Relaxed surfaces of Gd4Mo4O11 (Pbam)

Miller indices refer to the conventional cell with roughly a = 10.8 Å, b = 16.0 Å, c = 5.7 Å. A slab's termination, or an adsorbate's site, needn't be the most stable one. Unless it was free, the lattice is the bulk crystal's, which may come from another functional.

A (010) slab with H2O added as an adsorbate (16 Gd, 2 H, 16 Mo and 45 O atoms), relaxed in r2SCAN+U with the first 22 atoms held:
79
Lattice="5.8551 0 0 0 10.8946 0 0 0 31.1165" pbc="T T F"
Gd 2.939 9.657 6.669
Gd 0.003 2.083 7.013
O 4.409 0.441 7.324
O 1.473 0.451 7.327
O 1.457 8.515 7.57
O 4.401 8.512 7.608
O 0.013 5.854 7.782
O 2.955 5.943 7.761
O 1.437 3.215 8.198
O 4.405 3.191 8.207
Gd 0.011 9.955 8.7
Mo 1.425 6.913 8.822
Mo 4.399 6.906 8.854
Gd 2.937 1.285 9.022
Mo 2.894 4.447 9.122
Mo 5.835 4.403 9.228
O 2.886 7.97 9.927
O 5.816 8.008 9.971
O 1.49 0.018 10.212
O 4.376 0.023 10.212
O 2.891 2.903 10.616
O 5.822 2.905 10.681
Mo 2.916 6.459 11.317
Mo 5.843 6.512 11.433
Gd 2.939 9.64 11.527
Mo 1.49 3.971 11.697
Mo 4.357 3.954 11.729
Gd 0.008 0.901 11.853
O 1.513 7.544 12.509
O 4.323 7.554 12.489
O 0.026 4.937 12.832
O 2.946 5.012 12.81
O 1.486 10.517 13.03
O 4.39 10.514 13.034
O 1.397 2.505 13.102
O 4.467 2.482 13.118
Gd 0.006 8.927 13.869
Gd 2.923 1.119 14.09
Gd 2.924 6.554 14.528
Gd 0.006 3.484 14.748
O 1.399 7.949 15.505
O 4.467 7.923 15.492
O 1.488 5.063 15.595
O 4.389 5.06 15.593
O 0.025 10.387 15.785
O 2.946 10.471 15.797
O 1.509 2.098 16.117
O 4.319 2.109 16.141
Gd 0.009 6.337 16.778
Mo 1.5 9.417 16.901
Mo 4.346 9.4 16.869
Gd 2.94 4.194 17.113
Mo 5.842 1.067 17.194
Mo 2.913 1.012 17.306
O 5.827 8.36 17.906
O 2.889 8.343 17.982
O 1.489 5.459 18.414
O 4.379 5.463 18.418
O 2.901 2.503 18.719
O 5.831 2.555 18.673
Mo 5.854 9.829 19.353
Mo 2.908 9.889 19.469
Gd 2.937 6.731 19.615
Mo 1.436 1.468 19.826
Mo 4.416 1.461 19.798
Gd 0.016 4.526 19.96
O 4.41 8.624 20.339
O 1.446 8.666 20.382
O 0.027 0.357 20.886
O 2.97 0.471 20.868
O 4.407 3.062 21.041
O 1.47 3.065 21.073
O 1.485 5.9 21.308
O 4.403 5.896 21.312
Gd 5.85 7.592 21.64
Gd 2.943 4.242 21.979
H 5.818 10.405 22.131
O 5.59 9.709 22.881
H 4.66 9.925 23.019

A (010) slab with H2O added as an adsorbate (16 Gd, 2 H, 16 Mo and 45 O atoms), relaxed in r2SCAN+U with the first 22 atoms held:
79
Lattice="5.8551 0 0 0 10.8946 0 0 0 31.1165" pbc="T T F"
Gd 2.939 9.657 6.669
Gd 0.003 2.083 7.013
O 4.409 0.441 7.324
O 1.473 0.451 7.327
O 1.457 8.515 7.57
O 4.401 8.512 7.608
O 0.013 5.854 7.782
O 2.955 5.943 7.761
O 1.437 3.215 8.198
O 4.405 3.191 8.207
Gd 0.011 9.955 8.7
Mo 1.425 6.913 8.822
Mo 4.399 6.906 8.854
Gd 2.937 1.285 9.022
Mo 2.894 4.447 9.122
Mo 5.835 4.403 9.228
O 2.886 7.97 9.927
O 5.816 8.008 9.971
O 1.49 0.018 10.212
O 4.376 0.023 10.212
O 2.891 2.903 10.616
O 5.822 2.905 10.681
Mo 2.915 6.46 11.319
Mo 5.843 6.514 11.436
Gd 2.939 9.639 11.527
Mo 1.491 3.972 11.695
Mo 4.355 3.955 11.727
Gd 0.009 0.9 11.852
O 1.512 7.545 12.515
O 4.321 7.554 12.497
O 0.026 4.935 12.828
O 2.946 5.012 12.809
O 1.486 10.515 13.033
O 4.392 10.512 13.037
O 1.399 2.504 13.097
O 4.466 2.479 13.112
Gd 0.007 8.931 13.884
Gd 2.923 1.116 14.085
Gd 2.929 6.565 14.524
Gd 0.006 3.488 14.739
O 4.471 7.928 15.514
O 1.408 7.951 15.523
O 1.486 5.069 15.574
O 4.393 5.066 15.572
O 0.026 10.373 15.802
O 2.949 10.456 15.798
O 1.494 2.086 16.102
O 4.311 2.103 16.124
Gd 0.011 6.339 16.776
Mo 1.51 9.414 16.926
Mo 4.345 9.4 16.9
Gd 2.939 4.217 17.093
Mo 5.828 1.063 17.187
Mo 2.902 1.009 17.279
O 5.833 8.367 17.947
O 2.898 8.351 18.021
O 1.487 5.461 18.386
O 4.375 5.469 18.384
O 2.882 2.52 18.686
O 5.812 2.553 18.664
Mo 5.852 9.756 19.434
Mo 2.904 9.873 19.54
Gd 2.934 6.723 19.634
Mo 1.461 1.507 19.807
Mo 4.357 1.504 19.783
Gd 0.004 4.527 19.938
O 4.407 8.646 20.438
O 1.449 8.666 20.453
O 5.842 0.434 20.945
O 2.945 0.512 20.889
O 4.371 3.054 21.033
O 1.454 3.05 21.076
O 1.491 5.828 21.247
O 4.376 5.822 21.252
Gd 0 7.449 21.8
H 5.848 0.398 21.905
Gd 2.925 4.268 22.016
O 5.85 7.642 23.894
H 0 7.988 24.783

A (010) slab with NH3 added as an adsorbate (16 Gd, 3 H, 16 Mo, 1 N and 44 O atoms), relaxed in r2SCAN+U with the first 22 atoms held:
80
Lattice="5.8551 0 0 0 10.8946 0 0 0 31.1165" pbc="T T F"
Gd 2.939 9.657 6.669
Gd 0.003 2.083 7.013
O 4.409 0.441 7.324
O 1.473 0.451 7.327
O 1.457 8.515 7.57
O 4.401 8.512 7.608
O 0.013 5.854 7.782
O 2.955 5.943 7.761
O 1.437 3.215 8.198
O 4.405 3.191 8.207
Gd 0.011 9.955 8.7
Mo 1.425 6.913 8.822
Mo 4.399 6.906 8.854
Gd 2.937 1.285 9.022
Mo 2.894 4.447 9.122
Mo 5.835 4.403 9.228
O 2.886 7.97 9.927
O 5.816 8.008 9.971
O 1.49 0.018 10.212
O 4.376 0.023 10.212
O 2.891 2.903 10.616
O 5.822 2.905 10.681
Mo 2.916 6.459 11.32
Mo 5.843 6.511 11.435
Gd 2.941 9.64 11.528
Mo 1.491 3.969 11.699
Mo 4.356 3.952 11.732
Gd 0.01 0.899 11.855
O 1.513 7.543 12.513
O 4.323 7.553 12.493
O 0.027 4.934 12.834
O 2.946 5.011 12.813
O 1.488 10.514 13.034
O 4.392 10.51 13.038
O 1.4 2.501 13.105
O 4.467 2.478 13.12
Gd 0.008 8.925 13.876
Gd 2.925 1.112 14.098
Gd 2.925 6.551 14.534
Gd 0.007 3.478 14.75
O 1.4 7.941 15.519
O 4.469 7.919 15.503
O 1.49 5.057 15.599
O 4.39 5.056 15.596
O 0.028 10.38 15.793
O 2.947 10.458 15.811
O 1.511 2.091 16.121
O 4.321 2.102 16.142
Gd 0.012 6.334 16.78
Mo 1.495 9.409 16.919
Mo 4.354 9.392 16.886
Gd 2.941 4.184 17.114
Mo 5.842 1.059 17.196
Mo 2.914 1.003 17.312
O 5.823 8.346 17.931
O 2.895 8.339 17.999
O 1.492 5.455 18.422
O 4.381 5.457 18.421
O 2.894 2.497 18.722
O 5.82 2.545 18.673
Mo 5.843 9.826 19.386
Mo 2.906 9.881 19.49
Gd 2.944 6.724 19.617
Mo 4.411 1.442 19.799
Mo 1.424 1.451 19.825
Gd 0.015 4.503 19.951
O 4.406 8.631 20.402
O 1.452 8.653 20.404
O 0.016 0.36 20.883
O 2.955 0.468 20.88
O 4.411 3.039 21.049
O 1.459 3.046 21.081
O 1.49 5.877 21.305
O 4.401 5.865 21.312
Gd 0.015 7.542 21.628
Gd 2.945 4.215 21.969
H 0.089 10.281 22.396
N 0.231 9.578 23.163
H 1.172 9.761 23.498
H 5.456 9.834 23.914

A (010) slab with NH3 added as an adsorbate (16 Gd, 3 H, 16 Mo, 1 N and 44 O atoms), relaxed in r2SCAN+U with the first 22 atoms held:
80
Lattice="5.8551 0 0 0 10.8946 0 0 0 31.1165" pbc="T T F"
Gd 2.939 9.657 6.669
Gd 0.003 2.083 7.013
O 4.409 0.441 7.324
O 1.473 0.451 7.327
O 1.457 8.515 7.57
O 4.401 8.512 7.608
O 0.013 5.854 7.782
O 2.955 5.943 7.761
O 1.437 3.215 8.198
O 4.405 3.191 8.207
Gd 0.011 9.955 8.7
Mo 1.425 6.913 8.822
Mo 4.399 6.906 8.854
Gd 2.937 1.285 9.022
Mo 2.894 4.447 9.122
Mo 5.835 4.403 9.228
O 2.886 7.97 9.927
O 5.816 8.008 9.971
O 1.49 0.018 10.212
O 4.376 0.023 10.212
O 2.891 2.903 10.616
O 5.822 2.905 10.681
Mo 2.915 6.46 11.318
Mo 5.843 6.514 11.435
Gd 2.939 9.639 11.527
Mo 1.491 3.973 11.695
Mo 4.355 3.955 11.727
Gd 0.009 0.9 11.852
O 1.512 7.546 12.514
O 4.322 7.554 12.496
O 0.026 4.935 12.828
O 2.946 5.012 12.809
O 1.486 10.516 13.032
O 4.392 10.513 13.036
O 1.399 2.505 13.097
O 4.467 2.48 13.113
Gd 0.007 8.931 13.883
Gd 2.924 1.118 14.085
Gd 2.929 6.565 14.524
Gd 0.006 3.489 14.74
O 4.471 7.928 15.512
O 1.408 7.952 15.521
O 1.488 5.07 15.578
O 4.394 5.068 15.576
O 0.027 10.376 15.801
O 2.95 10.459 15.796
O 1.497 2.088 16.101
O 4.313 2.106 16.125
Gd 0.013 6.341 16.779
Mo 1.511 9.416 16.922
Mo 4.346 9.402 16.897
Gd 2.941 4.218 17.097
Mo 5.83 1.066 17.186
Mo 2.904 1.011 17.28
O 5.834 8.37 17.943
O 2.898 8.353 18.018
O 1.489 5.465 18.391
O 4.378 5.473 18.391
O 2.884 2.52 18.688
O 5.814 2.56 18.662
Mo 5.854 9.763 19.426
Mo 2.908 9.879 19.531
Gd 2.939 6.726 19.636
Mo 1.458 1.509 19.806
Mo 4.364 1.506 19.782
Gd 0.007 4.533 19.946
O 1.455 8.67 20.444
O 4.407 8.652 20.428
O 5.844 0.43 20.943
O 2.947 0.516 20.881
O 4.374 3.058 21.029
O 1.455 3.053 21.074
O 1.501 5.833 21.255
O 4.378 5.832 21.271
Gd 0.007 7.468 21.779
H 5.848 0.355 21.902
Gd 2.927 4.263 22.018
N 0.036 7.893 23.973
H 0.842 8.183 24.516
H 5.1 7.996 24.6

A (010) slab with NH3 added as an adsorbate (16 Gd, 3 H, 16 Mo, 1 N and 44 O atoms), relaxed in r2SCAN+U with the first 22 atoms held:
80
Lattice="5.8551 0 0 0 10.8946 0 0 0 31.1165" pbc="T T F"
Gd 2.939 9.657 6.669
Gd 0.003 2.083 7.013
O 4.409 0.441 7.324
O 1.473 0.451 7.327
O 1.457 8.515 7.57
O 4.401 8.512 7.608
O 0.013 5.854 7.782
O 2.955 5.943 7.761
O 1.437 3.215 8.198
O 4.405 3.191 8.207
Gd 0.011 9.955 8.7
Mo 1.425 6.913 8.822
Mo 4.399 6.906 8.854
Gd 2.937 1.285 9.022
Mo 2.894 4.447 9.122
Mo 5.835 4.403 9.228
O 2.886 7.97 9.927
O 5.816 8.008 9.971
O 1.49 0.018 10.212
O 4.376 0.023 10.212
O 2.891 2.903 10.616
O 5.822 2.905 10.681
Mo 2.916 6.459 11.317
Mo 5.843 6.512 11.433
Gd 2.939 9.64 11.527
Mo 1.491 3.971 11.697
Mo 4.356 3.954 11.729
Gd 0.009 0.901 11.853
O 1.513 7.544 12.511
O 4.323 7.554 12.491
O 0.026 4.936 12.831
O 2.946 5.012 12.81
O 1.486 10.516 13.03
O 4.39 10.513 13.035
O 1.398 2.504 13.101
O 4.467 2.481 13.116
Gd 0.007 8.928 13.871
Gd 2.923 1.117 14.09
Gd 2.924 6.558 14.525
Gd 0.006 3.484 14.745
O 1.399 7.949 15.51
O 4.466 7.925 15.495
O 1.488 5.065 15.59
O 4.391 5.063 15.586
O 0.026 10.384 15.785
O 2.945 10.466 15.8
O 1.507 2.097 16.111
O 4.318 2.108 16.131
Gd 0.011 6.341 16.772
Mo 1.496 9.418 16.91
Mo 4.349 9.4 16.877
Gd 2.941 4.194 17.101
Mo 5.84 1.065 17.189
Mo 2.912 1.012 17.3
O 5.822 8.356 17.918
O 2.894 8.343 17.989
O 1.49 5.46 18.411
O 4.381 5.463 18.411
O 2.889 2.516 18.702
O 5.818 2.55 18.666
Mo 5.844 9.836 19.369
Mo 2.905 9.885 19.479
Gd 2.943 6.727 19.608
Mo 1.434 1.464 19.811
Mo 4.395 1.458 19.782
Gd 0.013 4.511 19.942
O 4.409 8.641 20.387
O 1.451 8.655 20.379
O 0.011 0.387 20.856
O 2.953 0.469 20.874
O 4.402 3.052 21.032
O 1.461 3.056 21.069
O 1.487 5.885 21.297
O 4.398 5.873 21.305
Gd 0.019 7.552 21.621
Gd 2.943 4.226 21.966
H 0.16 10.323 22.306
N 0.414 9.635 23.062
H 1.413 9.788 23.169
H 5.83 9.967 23.913

A (010) slab (16 Gd, 16 Mo and 44 O atoms), relaxed in r2SCAN+U with the first 22 atoms held:
76
Lattice="5.8551 0 0 0 10.8946 0 0 0 31.1165" pbc="T T F"
Gd 2.939 9.657 6.669
Gd 0.003 2.083 7.013
O 4.409 0.441 7.324
O 1.473 0.451 7.327
O 1.457 8.515 7.57
O 4.401 8.512 7.608
O 0.013 5.854 7.782
O 2.955 5.943 7.761
O 1.437 3.215 8.198
O 4.405 3.191 8.207
Gd 0.011 9.955 8.7
Mo 1.425 6.913 8.822
Mo 4.399 6.906 8.854
Gd 2.937 1.285 9.022
Mo 2.894 4.447 9.122
Mo 5.835 4.403 9.228
O 2.886 7.97 9.927
O 5.816 8.008 9.971
O 1.49 0.018 10.212
O 4.376 0.023 10.212
O 2.891 2.903 10.616
O 5.822 2.905 10.681
Mo 2.916 6.459 11.317
Mo 5.843 6.512 11.434
Gd 2.939 9.64 11.527
Mo 1.491 3.972 11.696
Mo 4.355 3.954 11.728
Gd 0.009 0.901 11.853
O 1.513 7.544 12.513
O 4.322 7.553 12.493
O 0.026 4.935 12.83
O 2.946 5.012 12.81
O 1.486 10.515 13.031
O 4.391 10.512 13.036
O 1.399 2.503 13.099
O 4.466 2.48 13.114
Gd 0.007 8.93 13.874
Gd 2.924 1.116 14.093
Gd 2.924 6.563 14.523
Gd 0.006 3.483 14.742
O 1.399 7.95 15.516
O 4.466 7.926 15.501
O 1.486 5.068 15.584
O 4.391 5.064 15.581
O 0.025 10.382 15.786
O 2.945 10.459 15.805
O 1.512 2.096 16.102
O 4.321 2.105 16.122
Gd 0.009 6.348 16.763
Mo 1.491 9.419 16.919
Mo 4.354 9.4 16.887
Gd 2.939 4.194 17.09
Mo 5.842 1.065 17.181
Mo 2.914 1.012 17.298
O 5.822 8.352 17.934
O 2.891 8.349 17.999
O 1.489 5.466 18.404
O 4.375 5.471 18.404
O 5.816 2.561 18.642
O 2.885 2.523 18.688
Mo 5.835 9.85 19.388
Mo 2.894 9.894 19.494
Gd 2.936 6.732 19.594
Mo 1.424 1.466 19.791
Mo 4.399 1.459 19.761
Gd 0.011 4.509 19.916
O 4.404 8.638 20.409
O 1.437 8.662 20.418
O 0.012 0.405 20.833
O 2.954 0.497 20.853
O 1.457 3.068 21.045
O 4.401 3.065 21.007
O 1.471 5.899 21.29
O 4.407 5.888 21.293
Gd 0.002 7.532 21.603
Gd 2.939 4.21 21.947

A (010) slab with H added as an adsorbate (16 Gd, 1 H, 16 Mo and 44 O atoms, net moment 0.8 μB), relaxed in r2SCAN+U with the first 22 atoms held:
77
Lattice="5.8551 0 0 0 10.8946 0 0 0 31.1165" pbc="T T F"
Gd 2.939 9.657 6.669
Gd 0.003 2.083 7.013
O 4.409 0.441 7.324
O 1.473 0.451 7.327
O 1.457 8.515 7.57
O 4.401 8.512 7.608
O 0.013 5.854 7.782
O 2.955 5.943 7.761
O 1.437 3.215 8.198
O 4.405 3.191 8.207
Gd 0.011 9.955 8.7
Mo 1.425 6.913 8.822
Mo 4.399 6.906 8.854
Gd 2.937 1.285 9.022
Mo 2.894 4.447 9.122
Mo 5.835 4.403 9.228
O 2.886 7.97 9.927
O 5.816 8.008 9.971
O 1.49 0.018 10.212
O 4.376 0.023 10.212
O 2.891 2.903 10.616
O 5.822 2.905 10.681
Mo 2.918 6.459 11.314
Mo 5.845 6.513 11.433
Gd 2.941 9.642 11.516
Mo 1.493 3.973 11.694
Mo 4.353 3.954 11.727
Gd 0.01 0.903 11.845
O 1.515 7.547 12.517
O 4.325 7.556 12.497
O 0.026 4.934 12.828
O 2.946 5.015 12.808
O 1.49 10.518 13.033
O 4.392 10.514 13.038
O 1.4 2.5 13.105
O 4.464 2.476 13.12
Gd 0.01 8.939 13.866
Gd 2.924 1.109 14.086
Gd 2.928 6.582 14.503
Gd 0.006 3.487 14.726
O 4.47 7.947 15.498
O 1.407 7.973 15.518
O 1.487 5.077 15.553
O 4.386 5.074 15.556
O 0.035 10.403 15.798
O 2.952 10.482 15.83
O 1.516 2.119 16.133
O 4.327 2.129 16.156
Gd 0.011 6.36 16.725
Mo 1.493 9.428 16.933
Mo 4.368 9.411 16.896
Gd 2.932 4.182 17.048
Mo 5.846 1.074 17.204
Mo 2.92 1.03 17.316
O 5.828 8.345 17.933
O 2.9 8.353 17.992
O 1.485 5.455 18.352
O 4.385 5.45 18.362
O 2.863 2.546 18.741
O 5.831 2.533 18.699
Mo 5.841 9.808 19.428
Mo 2.907 9.864 19.527
Gd 2.936 6.723 19.565
Mo 1.449 1.398 19.798
Mo 4.376 1.463 19.807
Gd 5.848 4.535 19.832
O 1.451 8.627 20.433
O 4.429 8.607 20.412
O 0.006 0.398 20.843
O 2.954 0.458 20.884
O 4.406 3.077 21.072
O 1.494 5.822 21.2
O 4.43 5.872 21.199
O 1.348 2.943 21.308
Gd 0.032 7.467 21.684
H 0.56 2.685 21.819
Gd 3.039 4.373 22.062

A (010) slab with H added as an adsorbate (16 Gd, 1 H, 16 Mo and 44 O atoms, net moment 1 μB), relaxed in r2SCAN+U with the first 22 atoms held:
77
Lattice="5.8551 0 0 0 10.8946 0 0 0 31.1165" pbc="T T F"
Gd 2.939 9.657 6.669
Gd 0.003 2.083 7.013
O 4.409 0.441 7.324
O 1.473 0.451 7.327
O 1.457 8.515 7.57
O 4.401 8.512 7.608
O 0.013 5.854 7.782
O 2.955 5.943 7.761
O 1.437 3.215 8.198
O 4.405 3.191 8.207
Gd 0.011 9.955 8.7
Mo 1.425 6.913 8.822
Mo 4.399 6.906 8.854
Gd 2.937 1.285 9.022
Mo 2.894 4.447 9.122
Mo 5.835 4.403 9.228
O 2.886 7.97 9.927
O 5.816 8.008 9.971
O 1.49 0.018 10.212
O 4.376 0.023 10.212
O 2.891 2.903 10.616
O 5.822 2.905 10.681
Mo 2.916 6.459 11.316
Mo 5.843 6.512 11.433
Gd 2.94 9.642 11.526
Mo 1.492 3.972 11.696
Mo 4.355 3.954 11.729
Gd 0.009 0.901 11.854
O 1.514 7.544 12.513
O 4.322 7.552 12.494
O 0.026 4.935 12.828
O 2.946 5.014 12.81
O 1.488 10.516 13.031
O 4.392 10.512 13.035
O 1.4 2.503 13.098
O 4.467 2.481 13.114
Gd 0.007 8.93 13.869
Gd 2.925 1.119 14.098
Gd 2.927 6.57 14.521
Gd 0.012 3.483 14.74
O 4.47 7.936 15.506
O 1.4 7.952 15.519
O 1.481 5.081 15.578
O 4.386 5.064 15.578
O 0.036 10.399 15.763
O 2.952 10.454 15.81
O 1.538 2.13 16.104
O 4.324 2.102 16.115
Gd 0.001 6.349 16.756
Mo 1.481 9.427 16.911
Mo 4.386 9.426 16.89
Gd 2.924 4.181 17.073
Mo 5.835 1.065 17.169
Mo 2.922 1.009 17.299
O 5.832 8.348 17.948
O 2.906 8.388 18.006
O 1.477 5.465 18.4
O 4.36 5.471 18.398
O 5.842 2.591 18.601
O 2.889 2.512 18.692
Mo 5.85 9.859 19.383
Mo 2.934 9.869 19.463
Gd 2.922 6.728 19.577
Mo 4.442 1.439 19.693
Mo 1.372 1.508 19.781
Gd 5.841 4.507 19.915
O 4.4 8.652 20.417
O 1.444 8.674 20.458
O 0.004 0.396 20.851
O 2.922 0.508 20.941
O 4.377 3.047 21.007
O 1.425 3.065 21.078
O 1.462 5.899 21.269
O 4.396 5.891 21.272
Gd 0.002 7.532 21.592
H 2.964 0.433 21.896
Gd 2.939 4.23 21.927

A (010) slab with H added as an adsorbate (16 Gd, 1 H, 16 Mo and 44 O atoms, net moment 0.7 μB), relaxed in r2SCAN+U with the first 22 atoms held:
77
Lattice="5.8551 0 0 0 10.8946 0 0 0 31.1165" pbc="T T F"
Gd 2.939 9.657 6.669
Gd 0.003 2.083 7.013
O 4.409 0.441 7.324
O 1.473 0.451 7.327
O 1.457 8.515 7.57
O 4.401 8.512 7.608
O 0.013 5.854 7.782
O 2.955 5.943 7.761
O 1.437 3.215 8.198
O 4.405 3.191 8.207
Gd 0.011 9.955 8.7
Mo 1.425 6.913 8.822
Mo 4.399 6.906 8.854
Gd 2.937 1.285 9.022
Mo 2.894 4.447 9.122
Mo 5.835 4.403 9.228
O 2.886 7.97 9.927
O 5.816 8.008 9.971
O 1.49 0.018 10.212
O 4.376 0.023 10.212
O 2.891 2.903 10.616
O 5.822 2.905 10.681
Mo 2.919 6.459 11.315
Mo 5.845 6.511 11.431
Gd 2.94 9.642 11.514
Mo 1.493 3.972 11.693
Mo 4.353 3.953 11.726
Gd 0.009 0.901 11.844
O 1.515 7.545 12.519
O 4.327 7.553 12.5
O 0.026 4.934 12.829
O 2.946 5.014 12.81
O 1.487 10.512 13.031
O 4.391 10.509 13.036
O 1.401 2.5 13.104
O 4.465 2.475 13.118
Gd 0.009 8.93 13.858
Gd 2.925 1.109 14.084
Gd 2.928 6.574 14.508
Gd 0.007 3.495 14.722
O 4.47 7.944 15.512
O 1.407 7.963 15.529
O 1.487 5.077 15.566
O 4.391 5.074 15.564
O 0.03 10.401 15.775
O 2.947 10.471 15.824
O 1.502 2.105 16.116
O 4.306 2.111 16.137
Gd 0.009 6.351 16.756
Mo 1.479 9.432 16.92
Mo 4.378 9.42 16.888
Gd 2.937 4.207 17.074
Mo 5.832 1.074 17.169
Mo 2.9 1.029 17.309
O 2.906 8.402 18.022
O 5.83 8.361 17.954
O 1.492 5.474 18.374
O 4.373 5.474 18.374
O 2.878 2.544 18.703
O 5.814 2.57 18.651
Mo 5.854 9.848 19.425
Mo 2.918 9.853 19.508
Gd 2.94 6.728 19.584
Mo 1.394 1.54 19.83
Mo 4.424 1.53 19.782
Gd 0.009 4.555 19.93
O 4.41 8.678 20.445
O 1.458 8.698 20.455
O 0.005 0.451 20.858
O 2.935 0.519 20.977
O 4.38 3.089 21.03
O 1.462 3.098 21.069
O 1.476 5.904 21.222
O 4.409 5.894 21.226
Gd 0.01 7.497 21.7
H 3.003 0.405 21.93
Gd 2.939 4.327 22.013

A (010) slab with H added as an adsorbate (16 Gd, 1 H, 16 Mo and 44 O atoms, net moment 0.7 μB), relaxed in r2SCAN+U with the first 22 atoms held:
77
Lattice="5.8551 0 0 0 10.8946 0 0 0 31.1165" pbc="T T F"
Gd 2.939 9.657 6.669
Gd 0.003 2.083 7.013
O 4.409 0.441 7.324
O 1.473 0.451 7.327
O 1.457 8.515 7.57
O 4.401 8.512 7.608
O 0.013 5.854 7.782
O 2.955 5.943 7.761
O 1.437 3.215 8.198
O 4.405 3.191 8.207
Gd 0.011 9.955 8.7
Mo 1.425 6.913 8.822
Mo 4.399 6.906 8.854
Gd 2.937 1.285 9.022
Mo 2.894 4.447 9.122
Mo 5.835 4.403 9.228
O 2.886 7.97 9.927
O 5.816 8.008 9.971
O 1.49 0.018 10.212
O 4.376 0.023 10.212
O 2.891 2.903 10.616
O 5.822 2.905 10.681
Mo 2.918 6.458 11.316
Mo 5.845 6.514 11.434
Gd 2.94 9.64 11.515
Mo 1.492 3.973 11.692
Mo 4.353 3.954 11.726
Gd 0.008 0.9 11.842
O 1.516 7.546 12.521
O 4.325 7.554 12.506
O 0.026 4.934 12.829
O 2.945 5.014 12.811
O 1.486 10.512 13.034
O 4.392 10.51 13.037
O 1.4 2.499 13.1
O 4.464 2.475 13.119
Gd 0.009 8.932 13.873
Gd 2.923 1.107 14.074
Gd 2.931 6.58 14.507
Gd 0.01 3.49 14.722
O 4.473 7.938 15.523
O 1.411 7.955 15.527
O 1.488 5.076 15.564
O 4.4 5.077 15.562
O 0.035 10.38 15.809
O 2.957 10.461 15.806
O 1.502 2.093 16.115
O 4.317 2.115 16.139
Gd 0.015 6.346 16.759
Mo 1.515 9.419 16.928
Mo 4.358 9.407 16.906
Gd 2.944 4.21 17.061
Mo 5.832 1.071 17.194
Mo 2.909 1.016 17.284
O 2.907 8.361 18.034
O 5.842 8.374 17.96
O 1.493 5.46 18.375
O 4.38 5.463 18.374
O 2.886 2.539 18.681
O 5.822 2.545 18.683
Mo 0.005 9.774 19.441
Gd 2.942 6.711 19.595
Mo 2.913 9.876 19.556
Mo 1.486 1.52 19.818
Mo 4.342 1.517 19.789
Gd 0.012 4.519 19.918
O 4.432 8.645 20.461
O 1.443 8.668 20.48
O 2.954 0.51 20.911
O 5.848 0.464 20.944
O 4.373 3.073 21.026
O 1.467 3.072 21.078
O 1.479 5.865 21.232
O 4.404 5.859 21.235
Gd 0.009 7.427 21.73
H 5.853 0.452 21.905
Gd 2.932 4.287 22.032

A (010) slab with H added as an adsorbate (16 Gd, 1 H, 16 Mo and 44 O atoms, net moment 0.8 μB), relaxed in r2SCAN+U with the first 22 atoms held:
77
Lattice="5.8551 0 0 0 10.8946 0 0 0 31.1165" pbc="T T F"
Gd 2.939 9.657 6.669
Gd 0.003 2.083 7.013
O 4.409 0.441 7.324
O 1.473 0.451 7.327
O 1.457 8.515 7.57
O 4.401 8.512 7.608
O 0.013 5.854 7.782
O 2.955 5.943 7.761
O 1.437 3.215 8.198
O 4.405 3.191 8.207
Gd 0.011 9.955 8.7
Mo 1.425 6.913 8.822
Mo 4.399 6.906 8.854
Gd 2.937 1.285 9.022
Mo 2.894 4.447 9.122
Mo 5.835 4.403 9.228
O 2.886 7.97 9.927
O 5.816 8.008 9.971
O 1.49 0.018 10.212
O 4.376 0.023 10.212
O 2.891 2.903 10.616
O 5.822 2.905 10.681
Mo 2.918 6.459 11.314
Mo 5.845 6.513 11.433
Gd 2.941 9.642 11.517
Mo 1.493 3.972 11.693
Mo 4.354 3.953 11.728
Gd 0.011 0.902 11.845
O 1.515 7.546 12.515
O 4.325 7.555 12.498
O 0.027 4.933 12.829
O 2.946 5.014 12.808
O 1.49 10.516 13.034
O 4.392 10.513 13.037
O 1.403 2.498 13.104
O 4.466 2.475 13.121
Gd 0.009 8.936 13.867
Gd 2.927 1.107 14.089
Gd 2.929 6.577 14.505
Gd 0.013 3.484 14.725
O 4.468 7.944 15.506
O 1.403 7.96 15.511
O 1.494 5.072 15.56
O 4.394 5.07 15.551
O 0.031 10.393 15.797
O 2.952 10.474 15.829
O 1.524 2.111 16.134
O 4.328 2.123 16.152
Gd 0.013 6.352 16.73
Mo 1.493 9.416 16.924
Mo 4.364 9.406 16.902
Gd 2.95 4.172 17.046
Mo 5.851 1.07 17.194
Mo 2.927 1.019 17.324
O 5.826 8.343 17.937
O 2.897 8.34 17.992
O 1.491 5.439 18.363
O 4.389 5.441 18.355
O 2.919 2.53 18.736
O 5.819 2.523 18.71
Mo 5.836 9.816 19.424
Mo 2.885 9.845 19.53
Gd 2.952 6.71 19.566
Mo 4.399 1.374 19.763
Mo 1.463 1.454 19.841
Gd 0.042 4.524 19.841
O 1.422 8.623 20.429
O 4.408 8.597 20.42
O 0.023 0.394 20.852
O 2.973 0.444 20.883
O 1.458 3.071 21.106
O 4.397 5.801 21.202
O 1.462 5.873 21.201
O 4.505 2.919 21.263
Gd 5.839 7.461 21.68
H 5.269 2.643 21.796
Gd 2.844 4.362 22.063
